Relaxed structures from a DFT study of N on O's site at the threading screw (c-type) dislocation in ZnO (P63mc)

They can include metastable forms and reference structures, such as a clean host or a free molecule. Learned potentials proposed many of the starting structures, and made any amorphous part.

The defect in the dipole's cell (NO335Zn336, charge -1), relaxed in r2SCAN:
672
Lattice="17.7143 -19.567 2.6031 20.9673 19.567 -2.603 0 0 10.4225" pbc="T T T"
O 27.653 12.12 -1.478
O 18.052 12.106 -1.397
O 16.469 14.877 -1.404
O 21.238 12.128 -1.259
O 24.45 12.13 -1.286
O 19.628 14.96 -1.161
Zn 14.755 10.244 -1.062
O 22.845 14.951 -1.094
Zn 27.703 10.235 -0.904
Zn 16.374 12.996 -0.865
Zn 26.09 7.43 -0.773
Zn 16.39 7.483 -0.845
Zn 18.001 10.242 -0.787
O 21.226 17.765 -0.836
Zn 19.607 7.442 -0.659
Zn 21.226 10.248 -0.669
Zn 24.467 10.244 -0.707
Zn 26.093 13.04 -0.692
Zn 17.985 4.655 -0.567
Zn 22.85 7.446 -0.635
Zn 22.846 13.045 -0.587
Zn 19.605 13.058 -0.646
Zn 17.964 15.852 -0.56
Zn 24.484 4.643 -0.533
Zn 21.227 4.658 -0.47
Zn 21.219 15.839 -0.401
Zn 19.619 1.882 -0.222
Zn 22.861 1.879 -0.217
O 5.12 4.65 -0.099
O 32.303 1.889 -0.035
Zn 24.438 -0.887 0.128
Zn 1.862 0.901 0.099
Zn 5.107 0.891 0.107
Zn 37.284 0.894 0.127
O 8.296 4.774 0.1
Zn 14.594 -0.888 0.202
Zn 27.692 -0.88 0.237
Zn 8.307 0.847 0.207
Zn 33.942 0.878 0.206
O 9.761 2.129 0.191
O 34.025 4.655 0.21
O 9.988 7.457 0.431
Zn 16.349 -3.664 0.534
Zn 26.091 -3.646 0.541
Zn 6.72 3.666 0.514
O 11.457 -4.647 0.634
O 11.641 4.646 0.62
O 11.597 10.255 0.572
O 31.004 -4.681 0.675
O 30.794 4.639 0.687
Zn 30.899 -1.532 0.787
Zn 11.531 1.546 0.773
O 13.211 7.464 0.798
Zn 27.622 -6.559 0.944
Zn 13.132 -3.59 0.874
Zn 32.472 3.574 0.91
Zn 9.821 3.927 0.943
Zn 8.276 6.583 0.869
O 29.239 7.445 0.917
O 14.814 10.269 0.919
Zn 29.183 -3.823 0.959
O 8.283 -4.616 1.105
O 32.788 -1.971 1.108
O 13.437 1.995 1.1
O 16.424 7.468 1.133
O 27.633 10.243 1.074
O 16.412 13.102 1.11
O 9.958 -1.717 1.22
O 27.616 4.616 1.154
O 14.828 4.696 1.153
Zn 11.535 6.53 1.231
O 26.026 7.44 1.203
O 18.022 10.28 1.19
Zn 11.568 -6.502 1.257
Zn 30.869 -6.52 1.319
O 29.287 1.704 1.254
Zn 30.913 6.475 1.346
O 19.609 7.44 1.319
O 22.821 7.446 1.345
O 21.222 10.27 1.309
O 24.43 10.271 1.271
O 19.623 13.102 1.333
O 26.042 13.089 1.289
Zn 9.952 -9.33 1.39
O 5.103 -4.617 1.417
O 17.987 4.611 1.413
Zn 13.138 9.344 1.392
O 22.83 13.086 1.391
O 18.011 15.923 1.417
Zn 9.975 -3.694 1.525
O 21.206 4.621 1.511
O 24.429 4.623 1.45
Zn 29.303 9.303 1.544
Zn 14.741 12.141 1.547
Zn 8.352 -6.517 1.627
O 6.712 -1.813 1.594
O 26.029 1.82 1.623
Zn 29.307 3.669 1.566
O 21.223 15.894 1.577
Zn 32.478 -3.809 1.689
O 3.497 -1.81 1.75
O 35.706 -1.766 1.698
O 16.347 1.769 1.68
Zn 13.143 3.83 1.673
Zn 27.693 6.499 1.707
Zn 14.751 6.59 1.667
Zn 16.367 9.351 1.711
O 19.582 1.807 1.76
O 22.818 1.814 1.765
Zn 26.064 9.305 1.81
Zn 17.973 12.145 1.834
Zn 27.667 12.076 1.762
Zn 16.319 14.965 1.786
Zn 17.97 6.521 1.914
Zn 19.595 9.325 1.898
Zn 22.833 9.325 1.936
Zn 24.453 12.12 1.944
Zn 6.759 -3.745 2.019
Zn 16.331 3.724 2.01
Zn 21.213 6.526 2.018
Zn 24.454 6.522 1.958
Zn 21.208 12.127 1.971
O 17.92 -0.994 2.098
O 21.19 -0.98 2.086
O 24.445 -0.984 2.118
O 1.865 0.983 2.083
O 5.13 0.983 2.096
O 37.273 0.999 2.112
Zn 26.089 3.741 2.055
Zn 19.571 14.932 2.074
Zn 22.829 14.911 2.135
Zn 3.505 -3.736 2.182
O 14.56 -1.05 2.235
O 8.352 1.01 2.208
O 33.908 1.067 2.244
Zn 19.582 3.734 2.19
Zn 22.833 3.735 2.199
O 27.662 -1.012 2.304
Zn 8.261 -0.927 2.293
Zn 33.975 -0.946 2.315
Zn 11.06 -0.643 2.277
Zn 30.376 0.597 2.31
Zn 27.579 0.908 2.308
Zn 14.629 0.958 2.303
O 19.58 -14.916 2.443
O 19.575 -3.755 2.376
O 22.829 -3.755 2.395
Zn 21.191 17.694 2.387
O 16.313 -14.918 2.526
O 16.323 -3.755 2.513
O 26.081 -3.763 2.536
Zn 5.12 -0.958 2.453
Zn 1.878 -0.948 2.494
Zn 37.308 -0.942 2.484
Zn 17.958 0.946 2.469
Zn 21.206 0.949 2.497
Zn 24.448 0.953 2.473
O 6.748 3.755 2.505
O 17.957 -12.134 2.636
O 21.204 -12.122 2.609
O 19.584 -9.328 2.647
O 17.964 -6.531 2.62
O 21.202 -6.53 2.564
O 24.419 -12.081 2.733
O 22.816 -9.309 2.681
O 24.453 -6.538 2.66
O 11.539 1.119 2.716
O 14.714 -12.118 2.819
O 16.35 -9.341 2.763
O 14.726 -6.575 2.827
Zn 19.566 -1.831 2.81
Zn 22.819 -1.829 2.827
O 30.966 -1.103 2.837
Zn 3.491 1.827 2.812
O 8.346 6.567 2.846
O 26.069 -9.338 2.87
O 27.68 -6.569 2.921
O 29.306 -3.874 2.942
O 13.08 -3.799 2.862
Zn 16.293 -1.809 2.865
Zn 6.713 1.825 2.927
Zn 35.634 1.807 2.886
O 9.946 3.849 2.895
O 32.428 3.811 2.896
Zn 17.959 -15.885 3.011
Zn 21.198 -15.889 3
O 13.1 -9.323 3.025
Zn 26.035 -1.832 2.96
O 9.99 9.318 3.027
O 11.464 -12.12 3.125
Zn 17.977 -4.624 3.132
Zn 21.204 -4.624 3.072
Zn 5.096 4.633 3.122
Zn 14.722 -15.908 3.167
Zn 19.589 -13.087 3.189
Zn 22.805 -13.084 3.241
Zn 19.598 -7.445 3.237
O 11.493 -6.51 3.237
Zn 24.435 -4.625 3.152
Zn 29.197 -1.924 3.224
Zn 9.814 1.921 3.236
O 11.598 6.495 3.214
Zn 16.36 -13.095 3.288
Zn 17.991 -10.28 3.308
Zn 21.202 -10.263 3.273
Zn 22.811 -7.426 3.265
O 30.938 -6.509 3.302
Zn 14.778 -4.677 3.33
O 30.846 6.507 3.327
Zn 24.399 -10.229 3.396
O 9.883 -9.314 3.368
Zn 16.395 -7.465 3.36
Zn 26.014 -7.452 3.448
Zn 27.601 -4.662 3.441
Zn 13.196 -1.938 3.426
Zn 32.523 1.931 3.428
Zn 8.249 4.685 3.406
Zn 34.124 4.663 3.38
O 13.207 9.293 3.371
Zn 13.139 -13.085 3.53
Zn 14.768 -10.267 3.492
O 9.769 -3.84 3.495
O 29.094 3.871 3.532
O 29.247 9.314 3.525
O 14.822 12.111 3.523
O 8.253 -6.55 3.607
O 13.137 3.586 3.641
O 14.785 6.459 3.641
Zn 9.924 7.455 3.649
Zn 27.642 -10.233 3.652
Zn 13.168 -7.458 3.657
O 32.508 -3.594 3.659
O 27.598 6.565 3.687
O 16.41 9.287 3.687
O 27.634 12.109 3.74
Zn 11.551 -10.276 3.8
Zn 29.253 -7.421 3.752
Zn 11.548 -4.627 3.832
O 26.02 9.331 3.788
Zn 11.542 10.272 3.805
O 18.027 12.116 3.809
O 16.446 14.946 3.757
Zn 30.83 -4.628 3.916
Zn 11.472 4.645 3.874
Zn 30.886 4.602 3.883
O 17.997 6.466 3.893
O 24.415 6.488 3.94
O 19.619 9.294 3.876
O 22.826 9.309 3.915
O 24.441 12.146 3.923
Zn 9.952 -7.463 4.023
O 6.682 -3.65 4.009
O 11.347 -1.38 3.987
O 30.659 1.454 3.98
O 16.366 3.646 3.988
O 26.009 3.664 4.045
O 21.21 6.485 3.996
Zn 13.12 7.449 4.045
O 21.23 12.128 3.951
Zn 29.306 7.438 4.13
O 19.623 14.949 4.056
O 22.845 14.956 4.116
O 3.47 -3.675 4.161
O 19.583 3.678 4.168
O 22.798 3.679 4.178
Zn 14.748 10.255 4.152
O 8.181 -0.795 4.273
O 34.012 -0.817 4.307
O 14.61 0.839 4.302
O 27.49 0.812 4.301
Zn 14.685 4.615 4.346
Zn 27.689 10.225 4.315
Zn 16.36 13.063 4.314
Zn 8.275 -4.767 4.387
Zn 9.558 -2.146 4.366
Zn 32.156 -1.715 4.368
O 5.061 -0.879 4.432
O 17.929 0.89 4.446
Zn 12.773 1.729 4.361
Zn 28.855 2.161 4.377
Zn 27.603 4.768 4.446
Zn 16.346 7.439 4.362
Zn 26.038 7.482 4.445
Zn 17.975 10.246 4.414
O 21.227 17.761 4.369
O 1.854 -0.89 4.473
O 37.298 -0.882 4.46
O 21.172 0.893 4.476
O 24.377 0.878 4.452
Zn 19.579 7.443 4.547
Zn 21.209 10.248 4.541
Zn 24.444 10.266 4.505
Zn 26.084 13.053 4.52
Zn 5.103 -4.657 4.642
Zn 17.934 4.643 4.646
Zn 22.822 7.453 4.579
Zn 19.592 13.046 4.563
Zn 22.834 13.051 4.624
Zn 21.191 4.659 4.741
Zn 24.43 4.657 4.677
Zn 17.96 15.83 4.66
O 19.591 -1.875 4.792
O 22.848 -1.877 4.809
Zn 35.602 -1.85 4.835
O 3.524 1.875 4.794
Zn 16.239 1.858 4.81
Zn 21.216 15.837 4.805
Zn 6.676 -1.874 4.917
O 16.349 -1.876 4.854
O 26.127 -1.873 4.946
O 6.818 1.862 4.911
Zn 25.991 1.876 4.945
O 35.705 1.889 4.874
O 17.959 -15.808 4.992
O 21.212 -15.816 4.981
Zn 3.467 -1.881 4.987
Zn 19.548 1.878 4.981
Zn 22.791 1.88 5.001
O 14.705 -15.807 5.146
O 17.968 -4.649 5.112
O 21.223 -4.648 5.053
O 24.49 -4.649 5.137
O 5.152 4.643 5.105
O 19.598 -13.036 5.168
O 22.834 -13.03 5.222
O 19.6 -7.443 5.217
O 22.847 -7.43 5.245
O 29.461 -1.886 5.184
O 10.143 1.883 5.167
O 16.348 -13.035 5.267
O 17.988 -10.257 5.286
O 21.22 -10.236 5.253
O 16.385 -7.484 5.338
O 14.792 -4.772 5.31
Zn 17.98 -0.888 5.32
Zn 21.222 -0.899 5.315
Zn 1.888 0.901 5.311
Zn 5.148 0.892 5.324
Zn 37.328 0.895 5.333
Zn 17.948 -17.734 5.42
O 24.453 -10.224 5.373
O 26.091 -7.451 5.426
O 27.743 -4.658 5.416
O 13.326 -2.125 5.401
Zn 24.478 -0.892 5.352
Zn 27.814 -0.894 5.417
Zn 14.781 -0.843 5.418
Zn 8.491 0.886 5.412
Zn 34.128 0.851 5.43
O 32.666 2.121 5.404
O 8.405 4.652 5.376
O 34.131 4.775 5.362
O 13.112 -12.995 5.505
O 14.735 -10.23 5.471
O 13.104 -7.456 5.64
Zn 19.607 -3.676 5.611
Zn 22.848 -3.68 5.623
O 10.002 7.447 5.629
Zn 19.588 -14.941 5.674
O 29.343 -7.455 5.733
Zn 16.37 -3.663 5.724
Zn 6.741 3.663 5.745
Zn 16.356 -14.948 5.764
Zn 21.203 -12.116 5.842
O 11.496 -10.255 5.781
Zn 18 -6.48 5.847
Zn 21.218 -6.475 5.799
O 11.448 -4.643 5.829
Zn 26.086 -3.661 5.788
O 11.63 4.644 5.846
O 11.598 10.248 5.784
Zn 17.991 -12.139 5.869
Zn 19.604 -9.3 5.88
Zn 22.814 -9.28 5.919
Zn 24.449 -6.468 5.898
O 30.99 -4.646 5.885
O 30.787 4.647 5.884
Zn 14.78 -12.118 6.039
Zn 24.398 -12.091 5.98
Zn 16.405 -9.335 5.998
O 9.881 -7.459 6.006
Zn 11.555 -1.541 5.98
Zn 30.866 1.555 5.967
O 13.199 7.443 6.021
Zn 26.041 -9.296 6.102
Zn 14.816 -6.579 6.078
Zn 27.67 -6.479 6.138
Zn 29.301 -3.573 6.115
Zn 9.955 3.589 6.085
Zn 8.331 6.499 6.064
O 29.231 7.477 6.114
O 14.81 10.251 6.129
Zn 13.269 -3.922 6.152
Zn 32.605 3.9 6.188
Zn 13.166 -9.33 6.254
O 9.649 -1.993 6.309
O 28.953 2.016 6.321
O 14.806 4.613 6.318
O 16.406 7.438 6.338
O 27.648 10.288 6.294
O 16.459 13.008 6.292
Zn 11.557 -12.139 6.366
Zn 11.557 -6.525 6.439
O 8.261 -4.692 6.363
O 32.507 -1.72 6.395
O 13.13 1.716 6.431
O 27.59 4.713 6.42
O 26.013 7.483 6.423
O 18.031 10.234 6.391
Zn 11.521 6.502 6.468
Zn 30.901 6.51 6.53
O 19.614 7.427 6.527
O 21.229 10.264 6.521
O 24.432 10.288 6.484
O 19.638 13.084 6.544
O 26.06 13.107 6.499
Zn 9.955 -9.336 6.597
Zn 30.859 -6.475 6.556
O 5.1 -4.604 6.623
O 17.987 4.615 6.63
O 22.824 7.446 6.557
Zn 13.138 9.326 6.601
O 22.843 13.09 6.603
O 18.048 15.913 6.648
Zn 13.113 3.695 6.737
O 21.214 4.617 6.721
O 24.429 4.622 6.656
Zn 14.749 12.13 6.737
Zn 32.458 -3.683 6.779
O 35.725 -1.809 6.833
O 16.376 1.812 6.807
Zn 14.738 6.515 6.839
Zn 29.312 9.331 6.757
O 21.254 15.893 6.783
Zn 8.341 -6.585 6.876
Zn 9.948 -3.826 6.883
O 6.739 -1.766 6.89
O 26.05 1.784 6.914
Zn 29.277 3.821 6.928
Zn 16.361 9.324 6.91
O 3.501 -1.803 6.969
O 19.591 1.811 6.963
O 22.826 1.809 6.982
Zn 27.682 6.59 6.959
Zn 26.073 9.35 7.03
Zn 18.013 12.084 7.048
Zn 16.444 14.808 7.046
Zn 17.968 6.525 7.123
Zn 19.609 9.307 7.11
Zn 22.844 9.325 7.148
Zn 6.758 -3.721 7.219
Zn 16.33 3.744 7.232
Zn 21.218 6.521 7.23
Zn 24.457 6.522 7.171
Zn 21.23 12.12 7.184
Zn 24.473 12.137 7.157
O 17.96 -0.983 7.309
O 21.225 -0.981 7.298
O 24.5 -0.994 7.335
O 1.888 0.983 7.294
O 5.161 0.995 7.308
O 37.307 0.988 7.322
Zn 26.088 3.724 7.257
Zn 19.62 14.912 7.282
Zn 22.861 14.914 7.347
O 17.979 -17.685 7.402
Zn 3.504 -3.73 7.399
O 14.737 -1.011 7.419
O 27.866 -1.044 7.448
Zn 31.321 -0.646 7.396
O 8.524 1.049 7.447
O 34.08 1.015 7.43
Zn 19.586 3.736 7.395
Zn 22.84 3.731 7.416
Zn 8.459 -0.958 7.515
Zn 34.144 -0.93 7.512
Zn 12.027 0.644 7.488
Zn 14.828 0.927 7.506
Zn 27.781 0.948 7.522
O 19.598 -3.751 7.591
O 22.852 -3.759 7.604
Zn 21.26 17.689 7.605
O 16.344 -14.909 7.744
O 19.602 -14.916 7.654
O 16.344 -3.754 7.715
Zn 37.308 -0.955 7.68
Zn 1.876 -0.948 7.705
Zn 5.127 -0.945 7.678
Zn 21.211 0.949 7.709
Zn 24.458 0.942 7.701
Zn 17.969 0.958 7.666
O 6.763 3.753 7.724
O 17.977 -12.129 7.848
O 21.224 -12.126 7.822
O 17.978 -6.531 7.828
O 21.217 -6.533 7.777
O 26.111 -3.751 7.766
O 19.598 -9.329 7.859
O 22.836 -9.321 7.897
O 24.464 -6.529 7.877
O 11.55 -1.12 7.923
O 30.87 1.132 7.898
O 14.754 -12.073 8.018
O 24.462 -12.125 7.955
O 16.369 -9.326 7.975
Zn 19.602 -1.826 8.026
Zn 22.862 -1.832 8.034
Zn 3.516 1.831 8.019
O 8.359 6.568 8.04
O 26.077 -9.341 8.078
O 14.748 -6.563 8.056
O 27.698 -6.573 8.111
O 13.145 -3.848 8.104
O 29.359 -3.817 8.082
Zn 16.378 -1.824 8.139
Zn 26.162 -1.794 8.112
Zn 6.792 1.808 8.076
O 10.006 3.795 8.075
O 32.488 3.843 8.14
Zn 17.982 -15.886 8.225
Zn 21.221 -15.888 8.21
O 13.107 -9.31 8.235
Zn 35.711 1.818 8.158
O 9.982 9.309 8.238
Zn 18.001 -4.626 8.333
Zn 21.227 -4.625 8.284
Zn 5.11 4.622 8.343
Zn 14.744 -15.903 8.361
Zn 19.605 -13.087 8.402
O 11.48 -12.101 8.35
Zn 19.611 -7.446 8.449
O 11.494 -6.491 8.423
Zn 24.464 -4.613 8.379
Zn 13.276 -1.918 8.445
O 11.595 6.504 8.449
Zn 16.376 -13.085 8.495
Zn 22.823 -13.092 8.456
Zn 18.004 -10.278 8.523
Zn 21.215 -10.266 8.486
Zn 22.828 -7.433 8.476
O 30.931 -6.506 8.533
Zn 32.589 1.892 8.453
Zn 8.31 4.673 8.543
O 30.844 6.491 8.513
Zn 24.422 -10.259 8.601
O 9.888 -9.284 8.579
Zn 16.417 -7.46 8.587
Zn 26.034 -7.449 8.648
Zn 14.843 -4.679 8.617
Zn 27.67 -4.657 8.601
Zn 9.891 1.935 8.638
O 13.208 9.3 8.581
Zn 14.785 -10.234 8.709
O 32.677 -3.857 8.742
Zn 29.256 -1.949 8.729
O 13.317 3.834 8.708
Zn 34.18 4.663 8.662
O 29.253 9.296 8.736
O 14.839 12.092 8.718
Zn 13.192 -13.001 8.76
O 14.838 6.543 8.82
Zn 27.644 -10.25 8.859
Zn 13.17 -7.443 8.858
O 8.307 -6.454 8.851
O 9.953 -3.582 8.851
O 29.29 3.586 8.896
O 27.656 6.466 8.932
Zn 9.919 7.449 8.87
O 16.433 9.315 8.89
Zn 11.554 -10.25 9.014
Zn 29.253 -7.429 8.97
Zn 11.54 4.624 9.045
O 26.046 9.298 9.006
Zn 11.536 10.252 9.015
Zn 11.619 -4.639 9.084
Zn 30.875 -4.594 9.109
O 31.179 -1.374 9.096
Zn 30.963 4.616 9.136
O 18.019 6.476 9.105
O 24.439 6.477 9.149
O 19.637 9.291 9.089
O 22.84 9.304 9.126
O 6.723 -3.643 9.198
O 11.737 1.372 9.202
O 16.406 3.648 9.222
O 26.049 3.661 9.234
O 21.231 6.483 9.208
Zn 13.137 7.453 9.238
Zn 9.973 -7.438 9.256
O 3.504 -3.673 9.377
O 19.62 3.677 9.375
O 22.835 3.681 9.393
Zn 29.325 7.424 9.364
O 8.48 -0.837 9.514
O 34.29 -0.786 9.497
O 14.904 0.792 9.487
O 27.775 0.868 9.52
Zn 6.744 -7.429 9.571
Zn 8.406 -4.608 9.555
Zn 32.886 -2.128 9.578
Zn 10.321 -1.725 9.572
O 18.024 0.879 9.645
Zn 29.611 1.698 9.591
Zn 13.527 2.142 9.579
Zn 27.742 4.6 9.605
Zn 14.812 4.763 9.601
O 1.912 -0.89 9.684
O 5.158 -0.887 9.655
O 37.389 -0.874 9.659
O 21.232 0.894 9.688
O 24.47 0.896 9.677
Zn 5.155 -4.637 9.856
Zn 6.85 -1.853 10.019
O 19.559 -1.874 10.007
O 22.817 -1.877 10.014
O 3.493 1.876 10.001
Zn 26.168 1.855 10.044
O 16.267 -1.864 10.123
O 26.056 -1.86 10.097
Zn 35.77 -1.873 10.148
O 6.738 1.877 10.065
Zn 16.41 1.873 10.13
O 35.623 1.87 10.142
O 17.971 -15.811 10.206
O 21.223 -15.812 10.19
Zn 3.538 -1.874 10.189
O 17.938 -4.642 10.316
O 21.206 -4.647 10.264
O 14.721 -15.81 10.351
O 19.594 -13.031 10.38
O 22.831 -13.04 10.434
O 19.582 -7.437 10.429
O 24.471 -4.645 10.358
O 12.94 -1.886 10.375
O 16.349 -13.027 10.476
O 17.971 -10.24 10.501
O 21.21 -10.236 10.465
O 22.833 -7.432 10.455
Zn 17.937 -0.892 10.537
Zn 21.197 -0.899 10.525
Zn 17.973 -17.738 10.636
O 24.437 -10.241 10.577
O 26.053 -7.493 10.626
O 16.342 -7.44 10.563
O 27.65 -4.784 10.576
O 14.682 -4.653 10.586
O 13.127 -13.004 10.736
O 14.73 -10.223 10.687
N 29.173 -2.054 10.671
O 13.087 -7.449 10.838
Zn 19.587 -3.678 10.819
Zn 22.833 -3.676 10.835
Zn 19.598 -14.937 10.885
Zn 16.371 -14.939 10.965
O 11.494 -10.254 10.992
O 29.326 -7.474 10.953
Zn 21.207 -6.475 11.008
Zn 17.99 -12.126 11.079
Zn 21.205 -12.117 11.052
Zn 19.597 -9.295 11.091
Zn 22.809 -9.283 11.124
Zn 17.985 -6.472 11.065
Zn 24.44 -6.47 11.1
Zn 24.404 -12.111 11.177
Zn 16.389 -9.302 11.21
O 9.89 -7.45 11.232
Zn 14.791 -12.106 11.264
Zn 26.021 -9.328 11.312
Zn 14.759 -6.497 11.275
Zn 13.16 -9.315 11.468
Zn 11.553 -12.14 11.566
O 17.947 -17.688 12.618
